Relaxed structures from a DFT study of Ge on Si's site next to a vacancy of O in SiO2 (P3221)

They can include metastable forms, forms that only their symmetry keeps from distorting, and reference structures, such as a clean host or a free molecule. Many lattices were held, and may come from another functional. Learned potentials proposed many of the starting structures, and made any amorphous part.

A supercell with the defect (1 Ge, 95 O and 47 Si atoms, charge -1, net moment 1 μB), relaxed in HSE06:
143
Lattice="-12.2981 4.2602 0 -2.4596 -12.7805 0 7.3788 4.2602 10.8321" pbc="T T T"
Si -6.073 -10.522 0.003
Si -10.98 -2.012 0.006
Si -6.083 -2.014 0.009
Si -8.488 -6.306 0.053
O -11.71 -6.244 0.469
O -6.984 -6.063 0.594
O -2.13 -6.055 0.589
O -9.526 -1.758 0.649
O -7.109 2.55 0.638
O -4.638 -10.269 0.661
O -4.634 -1.745 0.652
O -12.001 2.508 0.65
O -2.165 -2.482 1.135
O -9.543 1.751 1.14
O -4.655 1.768 1.135
O -2.111 -10.879 1.153
O -4.557 -6.77 1.214
O -11.983 -2.475 1.181
O -7.083 -2.52 1.17
O -9.343 -6.811 1.32
Si -3.558 -10.734 1.78
Si -10.901 -6.611 1.767
Si -6.03 -6.526 1.812
Si -1.159 -6.511 1.79
Si -8.538 -2.268 1.816
Si -3.607 -2.233 1.796
Si -10.985 2.015 1.799
Si -6.1 2.036 1.787
O -11.508 0.631 2.44
O -6.626 0.658 2.435
O -1.63 0.658 2.442
O -11.403 -7.964 2.506
O -6.558 -7.884 2.496
O -1.686 -7.866 2.472
O -9.08 -3.633 2.467
O -4.115 -3.611 2.451
O -10.936 -5.454 2.914
O -5.992 -5.373 2.943
O -1.132 -5.351 2.911
O -3.515 -1.104 2.94
O -3.589 -9.624 2.973
O -8.452 -1.14 2.963
O 1.406 -1.143 2.97
O -5.994 3.142 2.956
Si -7.519 -8.514 3.628
Si -2.625 -8.514 3.614
Si -10.049 -4.301 3.576
Si -5.054 -4.243 3.599
Si -0.17 -4.247 3.576
Si -7.526 0.008 3.604
Si -2.575 0.037 3.583
Si -9.942 4.246 3.623
O -11.059 -3.195 4.182
O -5.99 -3.106 4.245
O -1.084 -3.098 4.23
O -3.536 1.149 4.24
O -8.455 -7.381 4.28
O -3.548 -7.379 4.289
O -8.478 1.12 4.27
O 1.411 1.125 4.26
O 0.734 -4.925 4.724
O -6.565 -0.607 4.744
O -1.684 -9.156 4.76
O -9.12 -4.891 4.762
O -4.122 -4.87 4.755
O -1.665 -0.6 4.757
O -9.059 3.61 4.821
O -4.162 3.618 4.803
Si 1.239 -6.327 5.334
Si -8.561 -6.249 5.421
Si -3.631 -6.246 5.429
Si -6.078 -1.992 5.411
Si -1.164 -1.987 5.397
Si -8.552 2.219 5.449
Si -3.645 2.229 5.432
Si 1.295 2.247 5.408
O -9.562 -1.899 5.872
O -7.115 -5.977 6.074
O -2.178 -6.014 6.082
O -4.637 -1.763 6.083
O 0.286 -1.752 6.05
O -7.109 2.418 6.124
O -2.201 2.458 6.106
O 2.734 2.501 6.084
O -7.117 -2.49 6.53
O -2.172 -2.498 6.541
O 0.278 -6.772 6.553
O -4.656 -6.717 6.576
O 2.718 -2.543 6.582
O -4.652 1.692 6.571
O 0.276 1.753 6.56
O -7.1 6.019 6.58
Si -8.598 -2.254 7.117
Si -6.102 -6.458 7.24
Si -1.164 -6.529 7.224
Si -3.615 -2.273 7.227
Si 1.272 -2.264 7.219
Si -1.163 1.986 7.244
Si 3.748 2.003 7.233
Si -6.087 1.922 7.275
O 3.215 -7.875 7.835
O -1.67 -7.915 7.867
O -4.096 -3.662 7.867
O 0.72 -3.628 7.861
O -1.624 0.612 7.94
O 3.243 0.623 7.889
O -4.143 4.924 7.871
O -6.569 0.565 7.979
O 3.625 -5.265 8.12
O -1.083 -5.429 8.398
O -6.032 -5.338 8.384
O -3.503 -1.141 8.369
O 1.357 -1.134 8.365
O -5.974 3.103 8.373
O -1.093 3.133 8.378
O 3.829 3.129 8.384
Si 2.319 -8.509 9.01
Si -0.167 -4.273 9.039
Si -5.124 -4.153 9.039
Si -7.591 -0.184 9.047
Si 2.312 -0.027 9.035
Si -5.053 4.251 9.018
Si -0.155 4.266 9.031
Si -2.576 -0.04 9.075
O -6.049 -2.963 9.526
O 1.38 -7.39 9.684
O -1.108 -3.157 9.711
O 3.823 -3.224 9.711
O -3.519 1.101 9.711
O 1.388 1.113 9.7
O -5.994 5.371 9.689
O -1.068 5.427 9.663
O 5.727 3.63 10.143
O -4.211 -4.86 10.188
O 0.795 -4.884 10.177
O -1.653 -0.671 10.239
O 3.244 -0.692 10.166
O -4.102 3.618 10.159
O 0.764 3.617 10.188
Ge -6.035 -1.524 10.678
Si 3.779 -2.068 10.818
Si 6.235 2.263 10.816
Si -1.184 6.562 10.811
